Relaxed structures: Im-3m Na(110) on P42/mnm RuO2(101)

4 cells of Na(110) on 2 of RuO2(101), with [1-1-1] along [1-1-1]; the film is strained by +1.6% and −3.3% in the plane and +0.5% along its normal. The learned potential PET-MAD placed the film on the substrate, for up to three pairs of terminations. DFT then relaxed up to 6 Å on each side of the interface, with the rest of the substrate held and the rest of the film rigid, and the same atoms of each slab alone.

The interface (Na16O40Ru20), relaxed in r2SCAN+rVV10:
76
Lattice="4.4686 5.4444 0 -4.4686 5.4444 0 0 0 35.84" pbc="T T F"
O 0.941 3.17 6.868
O -3.173 5.894 6.864
O 1.295 5.894 6.864
O 0.941 8.614 6.868
Ru 0.115 1.675 7.602
Ru -2.346 4.398 7.601
Ru 2.123 4.398 7.601
Ru 0.115 7.12 7.602
O -0.9 5.49 8.348
O 3.568 5.49 8.348
O -1.333 2.767 8.352
O -1.332 8.211 8.352
O 0.865 1.488 9.359
O -3.097 4.212 9.358
O 1.372 4.212 9.358
O 0.865 6.933 9.359
Ru -0.019 5.331 10.114
Ru -2.215 8.054 10.115
Ru 2.254 8.054 10.115
Ru -0.019 10.776 10.114
O -0.86 3.731 10.906
O -1.373 6.454 10.907
O 3.095 6.454 10.907
O -0.86 9.176 10.906
O 1.365 2.433 11.891
O -3.599 5.155 11.891
O 0.869 5.155 11.891
O 1.365 7.878 11.891
Ru 0 3.554 12.671
Ru -2.234 6.276 12.671
Ru 2.234 6.276 12.671
Ru 0 8.998 12.671
O -0.867 1.954 13.443
O -1.368 4.676 13.444
O 3.101 4.676 13.443
O -0.866 7.398 13.444
O 0.868 3.382 14.446
O -3.104 6.105 14.446
O 1.365 6.104 14.446
O 0.868 8.827 14.447
Ru 0.01 1.777 15.234
Ru -2.246 4.5 15.236
Ru 2.223 4.499 15.234
Ru 0.012 7.222 15.235
O -1.363 2.924 15.974
O -0.872 5.645 15.974
O 3.594 5.645 15.973
O -1.362 8.366 15.975
O 0.885 1.54 17.001
O -3.124 4.264 17.005
O 1.346 4.262 17
O 0.89 6.985 17.002
Ru -0.066 5.352 17.728
Ru -2.17 8.073 17.727
Ru 2.305 8.074 17.731
Ru -0.074 10.797 17.73
O -1.342 6.561 18.547
O -0.889 3.839 18.552
O 3.128 6.564 18.558
O -0.901 9.286 18.554
Na -0.018 2.338 19.939
Na -2.262 5.045 19.871
Na 2.25 5.056 19.936
Na -0.001 7.763 19.892
Na -0.369 4.709 22.982
Na -4.009 5.633 23.016
Na 1.835 7.431 23
Na -1.816 8.365 23.009
Na 0.022 2.451 25.897
Na 2.256 5.173 25.897
Na -1.095 6.534 25.897
Na 1.139 9.256 25.897
Na -0.537 4.497 28.866
Na -3.888 5.858 28.866
Na 1.698 7.219 28.866
Na -1.654 8.58 28.866

The strained slab of Im-3m Na(110) alone (Na16), relaxed in r2SCAN+rVV10:
16
Lattice="4.4686 5.4444 0 -4.4686 5.4444 0 0 0 22.4" pbc="T T F"
Na 0.089 2.505 6.864
Na 2.321 5.231 6.865
Na -1.03 6.583 6.865
Na 1.203 9.305 6.86
Na -0.49 4.519 9.7
Na -3.835 5.895 9.714
Na 1.736 7.248 9.704
Na -1.609 8.621 9.708
Na 0.013 2.473 12.638
Na 2.247 5.195 12.638
Na -1.104 6.556 12.638
Na 1.13 9.278 12.638
Na -0.545 4.519 15.608
Na -3.897 5.88 15.608
Na 1.689 7.241 15.608
Na -1.662 8.602 15.608
